Relaxed structures: Pnna GeAsSe(001) on C2/m In2Si2O7(110)

2 cells of GeAsSe(001) on 4 of In2Si2O7(110), with [100] along [1-14]; the film is strained by +2.5% and −4.6% in the plane and +1.1% along its normal. The learned potential PET-MAD placed the film on the substrate, for up to three pairs of terminations. DFT then relaxed up to 6 Å on each side of the interface, with the rest of the substrate held and the rest of the film rigid, and the same atoms of each slab alone.

The interface (32 As, 32 Ge, 32 In, 112 O, 32 Se and 32 Si atoms), relaxed in r2SCAN+rVV10:
272
Lattice="8.674 5.3919 0 -1.4686 10.7839 0 0 0 57.6" pbc="T T F"
O 3.551 8.028 6.955
O 8.255 8.028 6.955
O 2.817 13.42 6.955
O 7.521 13.42 6.955
O 1.911 5.769 7.177
O 6.615 5.769 7.177
O 1.177 11.161 7.177
O 5.881 11.161 7.177
In 0.971 4 7.641
In 5.675 4 7.641
In 0.237 9.392 7.641
In 4.941 9.392 7.641
Si 2.655 7.034 7.894
Si 7.359 7.034 7.894
Si 1.921 12.426 7.894
Si 6.625 12.426 7.894
O 2.288 2.641 8.648
O 1.553 8.033 8.648
O 6.257 8.033 8.648
O 5.523 13.425 8.648
O 3.618 6.448 9.076
O 8.322 6.448 9.076
O 2.883 11.84 9.076
O 7.587 11.84 9.076
O 0.311 4.264 9.601
O 5.015 4.264 9.601
O -0.423 9.656 9.601
O 4.281 9.656 9.601
Si -0.565 5.473 10.257
Si 4.14 5.473 10.257
Si -1.299 10.864 10.257
Si 3.405 10.864 10.257
In 1.766 2.989 10.713
In 1.031 8.381 10.713
In 5.736 8.381 10.713
In 5.001 13.773 10.713
O 2.871 4.825 11.042
O 7.575 4.825 11.042
O 2.137 10.217 11.042
O 6.841 10.217 11.042
O 1.067 1.05 11.216
O 0.332 6.442 11.216
O 5.036 6.442 11.216
O 4.302 11.834 11.216
O 3.186 2.233 12.266
O 0.599 3.912 12.273
O 5.303 3.912 12.273
O 2.452 7.625 12.266
O 7.156 7.625 12.266
O -0.136 9.304 12.273
O 4.568 9.304 12.273
O 6.422 13.017 12.266
In 1.767 5.667 12.701
In 6.471 5.667 12.701
In 1.033 11.059 12.701
In 5.737 11.059 12.701
Si 4.108 3.252 13.152
Si 3.374 8.644 13.152
Si 8.078 8.644 13.152
Si 7.344 14.036 13.152
O 3.186 4.385 13.884
O 2.452 9.777 13.884
O 7.156 9.777 13.884
O 6.422 15.169 13.884
O 0.149 2.394 14.293
O -0.585 7.785 14.293
O 4.119 7.785 14.293
O 3.385 13.178 14.293
O 1.082 5.794 14.703
O 5.786 5.794 14.703
O 0.348 11.186 14.703
O 5.052 11.186 14.703
Si 0.894 1.535 15.435
Si 0.16 6.927 15.435
Si 4.864 6.927 15.435
Si 4.13 12.319 15.435
In 2.501 4.512 15.886
In 7.206 4.512 15.886
In 1.767 9.904 15.886
In 6.471 9.904 15.886
O 1.817 2.554 16.321
O 3.67 6.267 16.314
O 8.374 6.267 16.314
O 1.082 7.946 16.321
O 5.786 7.946 16.321
O 2.936 11.659 16.314
O 7.64 11.659 16.314
O 5.052 13.338 16.321
O 3.92 3.732 17.446
O 3.186 9.124 17.446
O 7.89 9.124 17.446
O 7.156 14.516 17.446
O 1.333 5.412 17.452
O 6.037 5.412 17.452
O 0.599 10.803 17.452
O 5.303 10.803 17.452
In 2.501 7.166 17.88
In 7.206 7.166 17.88
In 1.767 12.558 17.88
In 6.471 12.558 17.88
Si 0.138 4.751 18.331
Si 4.843 4.751 18.331
Si -0.596 10.143 18.331
Si 4.108 10.143 18.331
O -0.05 0.493 19.063
O -0.784 5.885 19.063
O 3.92 5.885 19.063
O 3.186 11.277 19.063
O 0.884 3.893 19.473
O 5.588 3.893 19.473
O 0.149 9.285 19.473
O 4.853 9.285 19.473
O 2.551 1.901 19.882
O 1.817 7.293 19.882
O 6.521 7.293 19.882
O 5.786 12.685 19.882
Si 1.629 3.034 20.615
Si 0.894 8.426 20.615
Si 5.599 8.426 20.615
Si 4.864 13.818 20.615
In 3.236 6.011 21.065
In 7.94 6.011 21.065
In 2.501 11.403 21.065
In 7.206 11.403 21.065
O 0.434 2.374 21.494
O 2.551 4.053 21.5
O -0.3 7.766 21.494
O 4.404 7.766 21.494
O 1.817 9.445 21.5
O 6.521 9.445 21.5
O 3.67 13.158 21.494
O 5.786 14.837 21.5
O -0.032 5.239 22.549
O 4.668 5.251 22.53
O -0.771 10.634 22.526
O 3.934 10.625 22.564
O 2.135 6.858 22.727
O 6.834 6.867 22.726
O 1.394 12.264 22.711
O 6.1 12.254 22.713
In 3.985 3.306 23.042
In 7.219 14.082 23.044
In 3.256 8.676 23.069
In 7.961 8.684 23.058
Si 0.866 6.208 23.51
Si 5.568 6.205 23.505
Si 0.136 11.591 23.49
Si 4.841 11.601 23.51
O 0.731 1.989 24.201
O -0.006 7.414 24.179
O 4.703 7.391 24.221
O 3.963 12.807 24.171
O 6.094 5.165 24.627
O 0.687 10.55 24.6
O 1.38 5.219 24.683
O 5.393 10.628 24.681
O 3.456 3.662 25.095
O 2.75 8.997 25.136
O 7.46 9.037 25.118
O 6.69 14.402 25.1
Si 7.045 4.616 25.825
Si 1.636 10.027 25.813
Si 2.35 4.645 25.857
Si 6.366 10.051 25.853
In -0.651 7.709 26.14
In 3.289 13.098 26.121
In 0.074 2.27 26.171
In 4.076 7.679 26.212
O 7.77 5.885 26.536
O 2.369 11.311 26.491
O 3.07 5.909 26.6
O 7.109 11.314 26.584
O 1.478 3.638 26.807
O 0.717 9.099 26.793
O 5.485 9.078 26.827
O 4.679 14.435 26.788
Se 3.475 4.209 29.323
Se 7.919 7.029 29.303
Se 6.713 14.165 29.345
Se 2.249 11.521 29.404
As 4.056 7.712 29.516
As 6.04 10.818 29.535
As -0.202 5.029 29.551
As 1.64 8.097 29.596
Ge 8.063 5.209 30.79
Ge 3.659 2.505 30.92
Ge 4.194 5.76 30.938
Ge -0.134 3.123 31.033
Ge 5.099 9.251 31.144
Ge 1.665 9.994 31.092
Ge 6.037 12.68 31.071
Ge 0.759 6.527 31.241
As 6.114 5.101 32.349
As 4.15 13.475 32.445
As 1.728 2.381 32.482
As -0.24 10.75 32.456
Se 2.507 5.755 32.647
Se 6.761 8.44 32.63
Se -0.911 7.3 32.731
Se 3.444 9.968 32.684
Se 0.261 4.45 35.274
Se 4.598 7.146 35.274
Se 1.27 8.652 35.272
Se 5.607 11.348 35.272
As 3.901 3.711 35.504
As 8.238 6.407 35.504
As 1.967 12.074 35.485
As 6.304 14.77 35.485
Ge 2.932 7.894 36.78
Ge 7.269 10.59 36.78
Ge 1.998 4.416 36.919
Ge 6.335 7.112 36.919
Ge -0.473 8.677 36.911
Ge 3.864 11.373 36.911
Ge 1.503 1.162 37.073
Ge 5.84 3.858 37.073
As 1.992 6.32 38.401
As -0.457 6.774 38.398
As 6.329 9.016 38.401
As 3.88 9.47 38.398
Se 1.376 2.904 38.62
Se 5.713 5.6 38.62
Se 0.156 10.196 38.609
Se 4.493 12.892 38.609
Se 3.553 4.254 41.283
Se 7.89 6.95 41.283
Se 2.329 11.543 41.289
Se 6.666 14.239 41.289
As -0.167 4.972 41.488
As 4.17 7.668 41.488
As 1.72 8.124 41.504
As 6.057 10.82 41.504
Ge 3.677 2.509 42.826
Ge 8.014 5.205 42.826
Ge -0.164 3.077 42.982
Ge 4.173 5.773 42.982
Ge 1.706 10.025 42.99
Ge 6.043 12.721 42.99
Ge 0.764 6.548 43.115
Ge 5.101 9.244 43.115
As 1.737 2.365 44.395
As 6.074 5.061 44.395
As -0.194 10.732 44.408
As 4.143 13.428 44.408
Se 2.429 5.8 44.622
Se -0.891 7.307 44.631
Se 6.766 8.496 44.622
Se 3.446 10.003 44.631
Se 0.27 4.42 47.227
Se 4.607 7.116 47.227
Se 1.268 8.681 47.227
Se 5.605 11.377 47.227
As 3.909 3.715 47.478
As 8.246 6.411 47.478
As 1.964 12.079 47.474
As 6.301 14.775 47.474
Ge 2.936 7.894 48.713
Ge 7.273 10.59 48.713
Ge 2.003 4.427 48.875
Ge 6.34 7.123 48.875
Ge -0.471 8.664 48.87
Ge 3.866 11.36 48.87
Ge 1.501 1.154 49.044
Ge 5.838 3.85 49.044
As 1.982 6.341 50.346
As -0.45 6.751 50.347
As 6.319 9.037 50.346
As 3.887 9.447 50.347
Se 1.392 2.912 50.574
Se 5.729 5.608 50.574
Se 0.134 10.179 50.573
Se 4.471 12.875 50.573

The strained slab of Pnna GeAsSe(001) alone (32 As, 32 Ge and 32 Se atoms), relaxed in r2SCAN+rVV10:
96
Lattice="8.674 5.3919 0 -1.4686 10.7839 0 0 0 34.56" pbc="T T F"
Se 3.582 4.285 6.655
Se 7.919 6.981 6.653
Se 2.307 11.524 6.656
Se 6.644 14.221 6.655
As -0.182 5.014 6.89
As 4.155 7.711 6.89
As 1.735 8.101 6.89
As 6.072 10.797 6.89
Ge 3.678 2.513 8.175
Ge 8.016 5.21 8.174
Ge -0.136 3.099 8.354
Ge 4.202 5.796 8.354
Ge 1.688 10.014 8.356
Ge 6.025 12.71 8.355
Ge 0.777 6.557 8.526
Ge 5.115 9.253 8.527
As 1.759 2.372 9.756
As 6.097 5.068 9.755
As -0.207 10.742 9.756
As 4.13 13.438 9.755
Se 2.462 5.776 9.997
Se -0.907 7.338 9.997
Se 6.8 8.472 9.999
Se 3.43 10.034 9.998
Se 0.274 4.464 12.606
Se 4.611 7.16 12.606
Se 1.284 8.666 12.604
Se 5.621 11.362 12.604
As 3.914 3.725 12.836
As 8.251 6.421 12.836
As 1.981 12.088 12.817
As 6.318 14.784 12.817
Ge 2.946 7.908 14.112
Ge 7.283 10.604 14.112
Ge -0.46 8.691 14.243
Ge 3.877 11.387 14.243
Ge 2.012 4.43 14.251
Ge 6.349 7.126 14.251
Ge 1.517 1.176 14.404
Ge 5.854 3.872 14.404
As 2.005 6.334 15.733
As -0.444 6.788 15.729
As 6.342 9.03 15.733
As 3.893 9.484 15.729
Se 0.17 10.21 15.941
Se 4.507 12.906 15.941
Se 1.39 2.918 15.952
Se 5.727 5.614 15.952
Se 3.567 4.268 18.614
Se 7.904 6.964 18.614
Se 2.343 11.557 18.621
Se 6.68 14.253 18.621
As -0.154 4.986 18.82
As 4.183 7.682 18.82
As 1.734 8.138 18.836
As 6.071 10.834 18.836
Ge 3.691 2.523 20.158
Ge 8.028 5.219 20.158
Ge -0.151 3.091 20.314
Ge 4.186 5.787 20.314
Ge 1.719 10.039 20.322
Ge 6.056 12.735 20.322
Ge 0.778 6.562 20.447
Ge 5.115 9.258 20.447
As 1.751 2.379 21.727
As 6.088 5.075 21.727
As -0.181 10.746 21.74
As 4.156 13.442 21.74
Se 2.443 5.814 21.954
Se -0.877 7.321 21.962
Se 6.78 8.51 21.954
Se 3.46 10.017 21.962
Se 0.284 4.434 24.558
Se 4.621 7.13 24.558
Se 1.282 8.695 24.559
Se 5.619 11.391 24.559
As 3.922 3.729 24.809
As 8.259 6.425 24.809
As 1.977 12.093 24.806
As 6.314 14.789 24.806
Ge 2.949 7.908 26.045
Ge 7.286 10.604 26.045
Ge 2.017 4.441 26.206
Ge 6.354 7.137 26.206
Ge -0.458 8.678 26.202
Ge 3.879 11.374 26.202
Ge 1.515 1.168 26.376
Ge 5.852 3.864 26.376
As 1.995 6.355 27.677
As -0.436 6.765 27.679
As 6.332 9.051 27.677
As 3.901 9.461 27.679
Se 1.405 2.926 27.906
Se 5.742 5.622 27.906
Se 0.147 10.193 27.905
Se 4.484 12.889 27.905
